Relaxed structures from a DFT study of the I2 stacking fault on (0001) in a random wurtzite Al0.833In0.167N alloy

They can include metastable forms and reference structures, such as a clean host or a free molecule. Learned potentials proposed many of the starting structures, and made any amorphous part.

The alloy (Al60In12N72), relaxed in r2SCAN:
144
Lattice="9.5282 -5.5011 0 0 11.0023 0 -1.588 -0.9169 15.377" pbc="T T T"
Al 3.208 0.011 0.215
Al 4.728 -2.739 0.281
In 7.998 -2.735 0.27
Al 0.077 -0.064 0.297
Al 6.33 0.026 0.313
Al 7.948 2.698 0.311
Al 1.656 2.776 0.315
Al -0.02 5.557 0.326
Al 1.54 8.236 0.265
Al 4.729 2.702 0.355
Al 3.105 5.537 0.409
In 6.377 5.459 0.363
N 3.331 0.1 2.077
N 4.946 -2.88 2.202
N -0.146 -0.102 2.19
N 7.881 2.715 2.236
N 1.61 2.96 2.205
N -0.034 5.506 2.247
N 1.39 8.158 2.169
N 6.374 -0.017 2.261
N 4.762 2.768 2.28
N 3.165 5.554 2.32
N 8.031 -2.794 2.406
N 6.376 5.452 2.5
In 3.16 -1.862 2.823
Al 6.443 -1.866 2.84
Al 7.955 0.918 2.859
In 1.567 0.96 2.876
Al 4.795 0.952 2.85
Al 6.344 3.61 2.935
Al 0.027 3.721 2.914
Al 3.193 3.715 2.899
Al 1.534 6.401 2.882
Al 4.785 6.352 2.926
Al -0.097 9.127 2.861
Al 7.95 -4.616 2.966
N 6.539 -1.913 4.69
N 4.597 1.001 4.74
N 8.117 1.01 4.741
N 3.138 3.648 4.82
N 6.353 3.582 4.848
N 0.041 3.698 4.837
N 4.756 6.194 4.822
N 1.588 6.436 4.791
N -0.037 9.197 4.782
N 7.979 -4.612 4.867
N 2.979 -1.712 4.953
N 1.521 0.967 4.997
In 4.771 -2.772 5.408
Al 8.02 -2.777 5.432
In 6.37 0.041 5.446
Al 4.716 2.77 5.442
Al 7.973 2.752 5.426
Al 6.407 5.419 5.4
Al 0.031 5.515 5.441
Al 3.112 5.455 5.397
Al 1.484 8.244 5.432
Al -0.002 -0.026 5.485
Al 3.107 0.098 5.477
Al 1.568 2.784 5.492
N 3.186 0.222 7.338
N 7.962 2.701 7.333
N 2.979 5.425 7.287
N 6.552 5.396 7.303
N 1.408 8.152 7.317
N 7.968 -2.745 7.362
N 0.048 -0.04 7.389
N 1.536 2.771 7.408
N 4.751 2.78 7.39
N -0.058 5.481 7.368
N 4.929 -2.643 7.482
N 6.368 0.027 7.57
Al 8.028 -4.581 7.945
Al 6.417 3.612 7.908
In 3.105 -1.778 8.038
Al 4.767 0.94 8.029
Al 7.955 0.93 8.033
Al 1.581 0.954 7.981
Al -0.024 3.686 8.003
Al 3.109 3.669 7.969
In 4.771 6.335 7.988
Al 1.495 6.391 7.977
Al -0.042 9.147 8.001
Al 6.443 -1.807 8.083
N 8.142 -4.486 9.841
N 6.538 3.576 9.776
N 4.75 0.713 9.902
N 1.635 0.906 9.895
N 7.947 0.916 9.942
N -0.031 3.713 9.942
N 3.019 3.789 9.875
N 1.531 6.471 9.894
N 0.032 9.172 9.925
N 6.375 -1.86 9.982
N 4.615 6.505 10.092
N 3.138 -1.829 10.163
Al 7.951 -2.747 10.544
Al 0.071 0.001 10.518
Al 6.374 -0.031 10.543
Al 1.538 2.736 10.462
In 4.762 2.731 10.533
Al 8.014 2.726 10.543
Al -0.008 5.545 10.527
Al 4.753 -2.697 10.621
Al 3.166 -0.009 10.616
In 6.427 5.518 10.593
Al 3.062 5.576 10.557
Al 1.564 8.254 10.609
N 1.566 2.559 12.321
N 7.761 -2.88 12.442
N 0.01 -0.032 12.448
N 0 5.7 12.423
N 3.117 5.681 12.442
N 4.763 -2.706 12.517
N 3.204 0.007 12.529
N 6.375 0.002 12.465
N 7.98 2.775 12.459
N 1.584 8.293 12.524
N 4.95 2.66 12.645
N 6.344 5.469 12.721
Al 7.979 -4.643 13.128
Al 3.185 -1.825 13.102
Al 6.321 -1.806 13.08
Al 1.592 0.859 13.087
Al 7.92 0.963 13.077
In -0.048 3.686 13.1
In 3.159 3.676 13.138
Al 1.563 6.504 13.136
Al 4.734 6.474 13.065
Al 0.012 9.171 13.1
Al 4.798 0.866 13.165
Al 6.448 3.632 13.173
N 4.609 6.487 14.929
N 3.19 -1.832 15.038
N 6.348 -1.631 14.988
N -1.371 0.811 15.022
N 1.599 0.917 15.014
N 7.93 0.915 15.009
N 6.535 3.546 15.044
N 0.05 9.139 15.042
N 4.74 0.924 15.094
N 1.549 6.421 15.079
N 2.966 3.577 15.244
N -0.043 3.697 15.226

The alloy (Al60In12N72), relaxed in r2SCAN:
144
Lattice="9.5282 -5.5011 0 0 11.0023 0 0 1.8337 15.3778" pbc="T T T"
In 7.937 -2.812 0.301
Al 3.146 -0.026 0.266
Al 6.327 -0.012 0.281
Al 1.665 2.668 0.318
Al 4.802 2.737 0.279
Al 7.919 2.791 0.328
In 0.03 5.548 0.307
Al 1.579 8.302 0.281
Al 4.698 8.258 0.315
Al 0.027 10.971 0.321
Al 6.338 5.498 0.373
Al 3.225 5.567 0.363
N 4.923 2.825 2.133
N 2.99 -0.102 2.168
N 6.543 -0.14 2.198
N 1.445 2.632 2.206
N 9.486 5.473 2.24
N 3.189 5.747 2.239
N 1.562 8.249 2.213
N 4.764 8.285 2.249
N 7.967 2.739 2.27
N 6.365 5.546 2.289
N 0.081 5.465 2.432
N 7.965 -2.804 2.451
In 4.757 0.865 2.846
Al 0.028 9.172 2.848
Al 6.377 -1.912 2.895
Al 1.508 0.867 2.874
Al 8.023 0.888 2.854
In 3.153 3.725 2.867
Al 6.388 3.713 2.858
Al 7.95 6.37 2.935
Al 1.604 6.482 2.93
Al 4.788 6.474 2.903
Al 3.136 9.137 2.853
Al 0.006 3.63 2.953
N 8.121 0.842 4.702
N 6.193 3.76 4.746
N 0.187 9.262 4.734
N 6.344 -2.066 4.797
N 1.56 0.942 4.79
N 7.951 6.338 4.846
N 4.73 6.403 4.821
N 1.625 6.454 4.848
N 3.185 9.18 4.771
N 0.035 3.637 4.859
N 4.572 1.033 4.97
N 3.11 3.721 4.993
Al 7.996 -2.832 5.397
Al 3.077 -0.015 5.434
In 6.362 -0.034 5.411
In 7.964 2.798 5.45
Al 0.077 5.474 5.433
Al 6.31 5.526 5.441
Al 4.703 8.205 5.396
Al 1.625 8.268 5.443
Al 0.039 11.003 5.425
Al 1.588 2.726 5.48
Al 4.698 2.851 5.473
Al 3.157 5.537 5.491
N 8.137 -2.854 7.295
N 2.993 -0.105 7.318
N 4.774 2.973 7.336
N 4.565 8.177 7.284
N 0.019 10.952 7.332
N 1.635 2.712 7.386
N 0.027 5.506 7.366
N 3.125 5.522 7.407
N 6.339 5.533 7.388
N 1.53 8.234 7.371
N 6.516 0.103 7.483
N 7.957 2.777 7.576
Al 0.085 3.668 7.944
Al 8.002 6.366 7.904
In 6.358 -1.92 7.988
Al 1.543 0.896 7.999
In 4.692 0.972 8.033
Al 3.169 3.704 7.978
Al 6.354 3.691 8.029
Al 1.566 6.436 8.003
Al 4.699 6.42 7.967
Al 3.082 9.14 7.983
Al 0.013 9.184 8.037
Al 8.026 0.941 8.085
N 0.194 3.761 9.838
N 8.117 6.338 9.768
N 1.612 0.925 9.923
N 6.336 3.463 9.903
N 3.223 3.654 9.892
N 1.563 6.461 9.947
N 4.611 6.54 9.872
N 0.002 9.177 9.948
N 3.112 9.221 9.9
N 7.952 0.883 9.989
N 6.193 -1.754 10.083
N 4.719 0.918 10.159
Al 7.961 2.716 10.54
Al 1.656 2.756 10.516
Al 0.011 5.501 10.532
Al 3.141 5.481 10.462
In 6.354 5.482 10.537
Al 1.573 8.297 10.531
Al 0.059 10.997 10.543
In 8.002 -2.73 10.603
Al 3.142 0.006 10.607
Al 6.321 0.035 10.625
Al 4.754 2.737 10.616
Al 4.645 8.325 10.558
N 3.204 5.296 12.324
N 9.361 -0.129 12.426
N 1.598 2.736 12.447
N 1.57 8.447 12.431
N 4.689 8.433 12.441
N 6.315 0.007 12.525
N 3.148 0.052 12.52
N 4.803 2.742 12.533
N 7.974 2.738 12.461
N 0.005 11.071 12.459
N 6.551 5.398 12.646
N 7.909 -2.765 12.729
Al 7.89 0.908 13.029
Al 6.29 -1.803 13.126
Al 1.576 0.94 13.096
Al 4.751 0.918 13.117
Al 0.025 3.616 13.119
Al 3.197 3.594 13.098
Al 9.498 3.758 13.054
In 1.573 6.411 13.068
Al 3.133 9.264 13.124
Al 6.408 3.6 13.156
In 4.779 6.438 13.151
Al 7.998 6.416 13.226
N 7.811 0.985 14.9
N 1.583 0.925 15.02
N 0.186 3.565 14.998
N 3.235 3.631 15.044
N 9.51 3.886 14.968
N 6.144 9.072 15.027
N 3.126 9.192 15.044
N 4.736 0.909 15.068
N 6.375 3.649 15.078
N 7.933 6.448 15.138
N 1.793 6.311 15.191
N 4.769 6.418 15.267

The alloy (Al60In12N72), relaxed in r2SCAN:
144
Lattice="9.5282 -5.5011 0 0 11.0023 0 1.588 -0.9169 15.3827" pbc="T T T"
Al 6.381 -0.003 0.227
Al 7.927 -2.738 0.276
Al 3.233 -0.075 0.254
Al 9.485 0.066 0.345
Al 7.9 2.724 0.321
In 1.672 2.762 0.325
Al 4.821 2.759 0.31
In 9.535 5.458 0.336
Al 1.587 8.218 0.28
Al 4.729 8.236 0.278
Al 6.315 5.52 0.372
Al 3.184 5.578 0.389
N 6.504 0.094 2.086
N 8.135 -2.877 2.199
N 3.014 -0.108 2.157
N 4.776 2.948 2.204
N 1.526 8.223 2.213
N 4.575 8.158 2.178
N 9.535 0.009 2.287
N 7.933 2.784 2.252
N 3.161 5.514 2.294
N 6.362 5.543 2.292
N 1.684 2.707 2.446
N 9.55 5.451 2.475
In 6.347 -1.865 2.829
Al 9.622 -1.853 2.849
In 4.729 0.946 2.868
Al 7.958 0.968 2.854
Al 9.518 3.613 2.921
Al 3.21 3.723 2.936
Al 6.364 3.711 2.889
Al 1.606 6.43 2.864
Al 4.733 6.402 2.888
Al 7.968 6.352 2.916
Al 3.079 9.125 2.85
Al 1.594 0.879 2.963
N 9.718 -1.905 4.696
N 7.766 1.012 4.742
N 1.769 6.52 4.745
N 3.141 -1.802 4.775
N 6.313 3.65 4.812
N 9.528 3.583 4.838
N 7.935 6.192 4.812
N 4.777 6.439 4.794
N 1.625 0.884 4.865
N 3.221 3.701 4.852
N 6.158 -1.709 4.958
N 4.693 0.965 4.992
In 7.951 -2.773 5.402
In 9.544 0.052 5.44
Al 1.669 2.724 5.432
Al 7.89 2.776 5.442
Al 9.584 5.418 5.398
Al 3.212 5.521 5.442
Al 6.293 5.454 5.397
Al 4.662 8.247 5.432
Al 1.622 8.258 5.425
Al 3.173 -0.027 5.487
Al 6.28 0.101 5.478
Al 4.747 2.782 5.494
N 9.726 -5.608 7.298
N 6.359 0.222 7.34
N 6.155 5.423 7.284
N 1.61 8.204 7.332
N 4.58 8.153 7.32
N 3.224 -0.041 7.393
N 1.618 2.755 7.365
N 4.715 2.768 7.409
N 7.925 2.781 7.391
N 3.119 5.484 7.371
N 8.108 -2.645 7.471
N 9.546 0.027 7.564
Al 1.673 0.917 7.945
Al 9.593 3.612 7.905
In 6.287 -1.783 8.031
Al 7.946 0.935 8.025
Al 4.756 0.954 7.988
Al 3.156 3.687 8.002
Al 6.281 3.671 7.973
In 7.945 6.337 7.981
Al 1.6 6.433 8.034
Al 4.673 6.389 7.979
Al 3.13 9.147 8.009
Al 9.615 -1.806 8.077
N 1.783 1.01 9.84
N 9.712 3.573 9.769
N 3.199 -1.831 9.939
N 7.933 0.699 9.895
N 4.81 0.905 9.907
N 3.152 3.715 9.944
N 6.189 3.794 9.881
N 1.587 6.42 9.947
N 4.711 6.467 9.896
N 9.544 -1.865 9.976
N 7.786 6.506 10.078
N 6.323 -1.841 10.153
Al 3.238 0.004 10.529
Al 4.717 2.737 10.48
In 7.932 2.723 10.504
Al 1.599 2.759 10.521
Al 3.165 5.554 10.526
In 9.584 -5.49 10.582
Al 7.932 -2.713 10.636
Al 6.35 -0.024 10.601
Al 9.553 -0.046 10.555
Al 6.246 5.582 10.571
Al 1.645 8.228 10.56
Al 4.745 8.252 10.596
N 1.421 2.639 12.4
N 4.753 2.559 12.354
N 3.168 5.725 12.417
N 4.766 -2.708 12.497
N 7.945 -2.737 12.547
N 3.168 -0.017 12.473
N 6.396 -0.023 12.502
N 9.562 -0.032 12.491
N 6.313 5.695 12.466
N 1.588 8.289 12.493
N 8.105 2.63 12.598
N 9.489 5.454 12.699
Al 9.516 -1.853 13.107
Al 3.19 -1.839 13.069
Al 6.362 -1.842 13.1
Al 4.801 0.828 13.071
Al 7.98 0.849 13.138
Al 1.566 0.888 13.084
In 3.125 3.709 13.081
In 6.361 3.686 13.147
Al 1.56 6.472 13.103
Al 4.74 6.512 13.123
Al 7.925 -4.545 13.16
Al 9.547 3.631 13.189
N 11.015 -4.495 14.94
N 6.4 -1.872 15.048
N 9.555 -1.828 15.043
N 4.96 0.805 14.983
N 4.758 6.424 15.041
N 3.323 9.064 14.963
N 7.951 0.894 15.053
N 9.348 3.574 15.075
N 7.913 6.422 15.102
N 1.553 6.455 15.051
N 3.173 3.896 15.201
N 6.311 3.693 15.263

The alloy (Al60In12N72), relaxed in r2SCAN:
144
Lattice="9.5282 -5.5011 0 0 11.0023 0 0 -1.8337 15.3784" pbc="T T T"
Al 3.139 -1.826 0.204
Al 6.3 -1.76 0.246
Al 4.788 0.931 0.24
Al 1.611 0.91 0.266
Al 7.955 0.947 0.277
Al 6.381 3.577 0.346
In 0.013 3.722 0.329
Al 4.712 6.401 0.322
In 7.898 6.385 0.276
Al 1.641 6.474 0.325
Al 0.037 9.122 0.316
Al 3.24 3.631 0.394
N 2.994 -1.9 2.074
N 4.918 1.007 2.137
N 6.531 -1.73 2.164
N 8.017 0.937 2.221
N 1.383 1.04 2.17
N 4.768 6.216 2.223
N 1.621 6.431 2.242
N 3.177 3.608 2.307
N 6.393 3.602 2.264
N 9.511 3.677 2.252
N 7.884 -4.595 2.425
N 0.03 3.723 2.444
In 4.77 -2.753 2.828
In 3.147 0.061 2.848
Al 6.42 0.066 2.807
Al 9.487 -5.499 2.9
Al 8.001 -2.742 2.876
Al 4.797 2.746 2.884
Al 7.966 2.73 2.877
Al 1.575 2.774 2.935
Al 3.159 5.45 2.874
Al 6.346 5.388 2.886
Al 0.06 5.556 2.883
Al 1.536 8.242 2.863
N 8.122 -2.829 4.722
N 6.201 0.102 4.711
N 0.025 -0.027 4.827
N 4.728 2.715 4.814
N 7.957 2.691 4.812
N 6.342 5.241 4.795
N 3.187 5.505 4.792
N 0.196 5.623 4.766
N 1.571 8.291 4.785
N 1.616 2.759 4.857
N 4.579 -2.626 4.965
N 3.113 0.05 4.981
In 6.356 -3.721 5.394
In 7.969 -0.861 5.439
Al 6.321 1.862 5.435
Al 4.701 4.518 5.406
Al 7.997 4.505 5.413
Al 3.083 7.324 5.437
Al 0.044 7.361 5.434
Al 1.584 -0.932 5.475
Al 4.706 -0.81 5.465
Al 0.068 1.798 5.458
Al 3.156 1.858 5.498
Al 1.624 4.593 5.453
N 4.776 -0.69 7.329
N 4.568 4.504 7.29
N 8.139 4.481 7.306
N 2.995 7.232 7.322
N 0.021 7.292 7.338
N 1.631 -0.952 7.386
N 0.025 1.829 7.381
N 3.126 1.85 7.41
N 6.347 1.865 7.386
N 1.532 4.561 7.378
N 6.513 -3.568 7.471
N 7.957 -0.892 7.566
Al 8.007 2.699 7.916
In 4.696 -2.692 8.03
Al 0.084 -0.003 7.962
Al 3.17 0.035 7.978
Al 6.359 0.018 8.024
Al 4.698 2.748 7.966
Al 1.566 2.764 8.008
In 6.356 5.418 7.994
Al 0.013 5.515 8.031
Al 3.085 5.472 7.984
Al 1.546 8.232 8.004
Al 8.02 -2.727 8.079
N 8.123 2.663 9.78
N 6.335 -0.217 9.898
N 3.218 -0.015 9.892
N 0.185 0.089 9.857
N 1.559 2.79 9.946
N 4.603 2.872 9.869
N 0.001 5.5 9.94
N 3.119 5.552 9.901
N 1.61 8.254 9.929
N 7.949 -2.782 9.982
N 6.194 5.585 10.092
N 4.716 -2.749 10.161
Al 7.963 -0.954 10.545
Al 1.653 -0.917 10.521
Al 0.004 1.841 10.535
Al 3.132 1.813 10.464
In 6.342 1.806 10.509
Al 1.576 4.628 10.524
Al 6.324 -3.622 10.627
Al 4.747 -0.93 10.617
In 7.99 4.594 10.615
Al 4.648 4.653 10.566
Al 0.064 7.307 10.551
Al 3.142 7.337 10.611
N 3.185 1.632 12.324
N 9.349 -3.778 12.429
N 1.586 -0.939 12.447
N 1.588 4.782 12.413
N 6.318 -3.636 12.527
N 4.784 -0.914 12.534
N 7.977 -0.932 12.472
N 4.706 4.752 12.453
N 0.02 7.353 12.473
N 3.148 7.382 12.53
N 6.534 1.713 12.602
N 7.89 4.537 12.753
Al 4.741 -2.734 13.111
Al 7.886 -2.745 13.07
Al 3.174 -0.061 13.107
Al 6.4 -0.066 13.144
Al 0.006 -0.043 13.088
Al 9.525 0.036 13.098
In 1.572 2.764 13.073
Al 3.149 5.583 13.123
Al 6.286 5.563 13.131
Al 1.568 8.268 13.103
In 4.782 2.742 13.153
Al 7.999 2.677 13.19
N 0.15 -0.055 14.928
N 4.711 -2.717 15.044
N 7.802 -2.646 14.961
N 3.195 0.005 15.048
N 6.368 -0.03 15.046
N 0.04 5.473 15.04
N 3.176 5.517 15.033
N 6.153 5.609 15.031
N 1.562 8.258 15.024
N 7.962 2.517 15.061
N 1.817 2.858 15.178
N 4.817 2.718 15.267

The alloy (Al60In12N72), relaxed in r2SCAN:
144
Lattice="9.5282 -5.5011 0 0 11.0023 0 1.588 0.9169 15.3761" pbc="T T T"
Al 6.269 -1.83 0.249
Al 4.728 0.91 0.204
Al 7.961 0.962 0.249
In 9.514 -1.805 0.339
Al 1.651 0.891 0.306
Al 6.389 3.611 0.312
In 7.907 6.366 0.286
Al 1.63 6.49 0.309
Al 0.065 9.121 0.303
Al 3.19 9.184 0.275
Al 3.178 3.674 0.361
Al 4.709 6.431 0.358
N 4.582 0.842 2.073
N 6.369 -2.049 2.168
N 1.558 0.923 2.248
N 8.132 1.016 2.166
N 6.517 3.743 2.192
N 9.61 3.679 2.239
N 2.961 3.763 2.243
N 1.632 6.48 2.226
N 3.214 9.168 2.202
N 4.754 6.391 2.281
N 7.96 6.359 2.426
N 9.466 -1.849 2.464
Al 3.12 -0.024 2.845
In 6.367 -0.012 2.804
Al 9.625 0.026 2.833
Al 8.019 2.807 2.833
Al 1.66 8.282 2.837
Al 7.926 -2.846 2.932
Al 1.535 2.736 2.936
In 4.736 2.793 2.875
Al 3.147 5.538 2.892
Al 6.352 5.492 2.914
Al 9.555 5.469 2.907
Al 4.755 8.213 2.856
N 9.746 -0.051 4.684
N 7.796 2.85 4.73
N 1.795 8.361 4.728
N 7.929 -2.986 4.836
N 3.162 0.033 4.774
N 9.55 5.436 4.836
N 3.201 5.521 4.828
N 6.3 5.467 4.837
N 4.784 8.266 4.778
N 6.177 0.127 4.947
N 1.606 2.716 4.852
N 4.698 2.797 5.002
Al 9.581 -3.75 5.435
Al 4.682 -0.923 5.427
In 7.974 -0.936 5.383
In 9.572 1.901 5.443
Al 1.665 4.554 5.449
Al 7.903 4.614 5.445
Al 3.22 7.347 5.438
Al 6.288 7.277 5.416
Al 1.64 10.099 5.426
Al 3.17 1.81 5.481
Al 6.297 1.939 5.471
Al 4.731 4.611 5.501
N 9.726 -3.773 7.323
N 4.587 -1.016 7.313
N 6.365 2.06 7.335
N 6.152 7.257 7.296
N 1.612 10.037 7.333
N 3.219 1.795 7.389
N 1.614 4.585 7.374
N 4.706 4.603 7.414
N 7.932 4.616 7.393
N 3.12 7.313 7.367
N 8.109 -0.807 7.464
N 9.549 1.862 7.568
Al 9.596 5.444 7.919
In 7.941 -2.825 7.986
Al 3.136 -0.022 8
In 6.288 0.057 8.029
Al 1.673 2.75 7.961
Al 4.756 2.785 7.978
Al 7.947 2.77 8.029
Al 3.151 5.518 8.009
Al 6.283 5.5 7.967
Al 4.671 8.226 7.978
Al 1.603 8.265 8.035
Al 9.614 0.029 8.082
N 9.71 5.407 9.785
N 3.2 0.002 9.923
N 7.924 2.535 9.904
N 4.806 2.736 9.894
N 1.777 2.843 9.855
N 3.142 5.543 9.949
N 6.191 5.623 9.868
N 1.588 8.25 9.945
N 4.706 8.305 9.892
N 9.538 -0.03 9.984
N 7.782 -2.667 10.088
N 6.307 0.002 10.159
Al 3.241 1.832 10.519
Al 1.588 4.588 10.542
Al 4.72 4.567 10.461
In 7.927 4.558 10.519
Al 3.167 7.383 10.522
In 9.583 -3.657 10.606
Al 4.731 -0.915 10.605
Al 7.915 -0.873 10.625
Al 6.335 1.821 10.617
Al 9.549 1.795 10.554
Al 6.234 7.405 10.56
Al 1.658 10.059 10.55
N 4.771 4.395 12.321
N 3.175 1.807 12.446
N 1.397 4.463 12.44
N 3.182 7.542 12.407
N 6.288 7.504 12.446
N 4.739 -0.871 12.517
N 7.907 -0.894 12.521
N 6.367 1.836 12.537
N 9.558 1.814 12.488
N 1.62 10.108 12.47
N 8.114 4.467 12.618
N 9.489 -3.718 12.742
In 3.143 5.523 13.049
Al 7.88 -2.704 13.112
Al 3.175 0.012 13.116
Al 6.33 0.006 13.097
Al 9.462 -0.004 13.089
Al 1.602 2.696 13.105
Al 4.752 2.7 13.095
Al 1.588 8.294 13.085
Al 4.74 8.344 13.131
Al 7.975 2.685 13.156
Al 9.598 5.429 13.176
In 6.359 5.507 13.166
N 3.197 -0.007 15.05
N 6.312 0.013 15.013
N 9.357 0.089 14.995
N 1.763 2.663 14.956
N 4.762 2.787 15.021
N 9.577 5.263 15.037
N 1.629 8.235 15.011
N 7.75 8.315 14.998
N 7.926 2.722 15.076
N 3.342 5.631 15.144
N 4.765 8.287 15.051
N 6.379 5.491 15.292

The alloy (Al60In12N72), relaxed in r2SCAN:
144
Lattice="9.5282 -5.5011 0 0 11.0023 0 -1.588 0.9169 15.3784" pbc="T T T"
Al 1.626 0.872 0.212
Al 4.793 0.94 0.249
Al 6.25 -1.787 0.278
In 9.487 -1.778 0.32
Al 7.943 0.962 0.263
Al 6.393 3.609 0.347
Al 3.263 3.659 0.347
Al 4.719 6.425 0.34
In 7.903 6.396 0.298
Al 1.623 6.454 0.339
Al 0.062 9.114 0.296
Al 3.173 9.137 0.251
N 1.399 0.839 2.076
N 6.302 -1.844 2.214
N 4.94 1.015 2.167
N 7.994 0.976 2.186
N 3.324 3.728 2.221
N 3.191 8.959 2.166
N 0.048 9.161 2.216
N 6.423 3.67 2.276
N 1.588 6.398 2.272
N 4.777 6.373 2.254
N -0.232 3.797 2.427
N 7.89 6.43 2.45
In 3.188 -0.017 2.816
Al 6.453 0.005 2.758
Al 8.011 2.775 2.833
Al 4.776 8.161 2.834
In 1.554 2.78 2.912
Al 4.832 2.793 2.854
Al 3.19 5.503 2.881
Al 6.331 5.465 2.924
Al -0.022 5.582 2.928
Al 1.59 8.216 2.865
Al -0.053 10.971 2.884
Al 7.842 -2.737 2.967
N 6.577 -0.083 4.62
N 4.615 2.833 4.748
N 8.147 2.853 4.728
N -0.01 0.028 4.805
N 6.342 5.426 4.85
N 3.137 5.47 4.814
N 4.772 8.011 4.755
N 1.617 8.271 4.783
N 7.932 -2.773 4.88
N 0.032 5.549 4.856
N 3.003 0.121 4.957
N 1.518 2.796 5.033
In 4.805 -0.951 5.356
Al 8.02 -0.94 5.448
In 6.399 1.869 5.422
Al 7.979 4.593 5.426
Al 6.394 7.246 5.434
Al 3.13 7.281 5.39
Al 1.509 10.078 5.444
Al -0.021 1.814 5.494
Al 3.116 1.931 5.487
Al 1.562 4.62 5.502
Al 4.717 4.599 5.457
Al 0.053 7.362 5.454
N 6.539 -3.773 7.323
N 3.185 2.055 7.347
N 7.959 4.535 7.333
N 2.986 7.259 7.278
N 1.412 9.985 7.326
N 7.966 -0.91 7.374
N 4.939 -0.81 7.438
N 0.034 1.797 7.401
N 1.534 4.608 7.415
N 4.75 4.611 7.401
N -0.052 7.32 7.378
N 6.374 1.856 7.553
Al 6.416 5.444 7.917
Al 8.017 -2.748 7.962
In 3.119 0.051 8.027
Al 1.577 2.787 7.98
Al 4.772 2.763 8.024
Al 7.953 2.763 8.032
Al -0.023 5.521 8.009
Al 3.108 5.504 7.969
Al 1.502 8.225 7.982
In 4.764 8.183 7.99
Al -0.044 10.98 8.005
Al 6.436 0.028 8.079
N 6.539 5.41 9.781
N 8.125 -2.657 9.861
N 0.023 0 9.931
N 4.751 2.531 9.899
N 1.629 2.738 9.897
N 7.94 2.747 9.942
N -0.032 5.541 9.949
N 3.014 5.627 9.872
N 1.531 8.302 9.896
N 6.358 -0.032 9.98
N 4.605 8.341 10.087
N 3.131 0.001 10.154
Al 7.939 -0.908 10.541
Al 0.065 1.833 10.522
Al 1.543 4.567 10.467
In 4.756 4.556 10.504
Al -0.011 7.378 10.523
In 6.4 -3.659 10.608
Al 4.735 -0.87 10.631
Al 3.161 1.82 10.613
Al 6.375 1.795 10.552
Al 8.006 4.555 10.553
Al 3.06 7.408 10.564
Al 1.559 10.086 10.606
N 1.599 4.391 12.331
N 7.75 -1.023 12.438
N 0.002 7.529 12.411
N 3.118 7.512 12.447
N 1.569 -0.878 12.52
N 4.723 -0.885 12.525
N 0.002 1.807 12.455
N 3.198 1.836 12.532
N 6.385 1.817 12.479
N 7.966 4.6 12.475
N 4.953 4.468 12.598
N 6.304 7.289 12.745
Al 7.944 -2.795 13.087
Al 4.701 -2.688 13.127
Al 3.149 0.017 13.116
Al 6.279 0.006 13.084
Al 1.593 2.693 13.103
Al 4.808 2.693 13.144
Al 7.939 2.783 13.094
In -0.024 5.514 13.077
In 3.205 5.508 13.141
Al 1.56 8.331 13.127
Al -0.003 11.001 13.099
Al 6.419 5.433 13.189
N -1.433 2.691 14.927
N 6.157 0.107 14.979
N 4.772 2.747 15.048
N 1.616 2.763 15.044
N -1.549 8.213 15.029
N 1.577 8.248 15.041
N 4.57 8.355 15.019
N 0.017 10.966 15.018
N 3.11 0.039 15.05
N 6.396 5.28 15.064
N 0.198 5.59 15.188
N 3.249 5.504 15.252
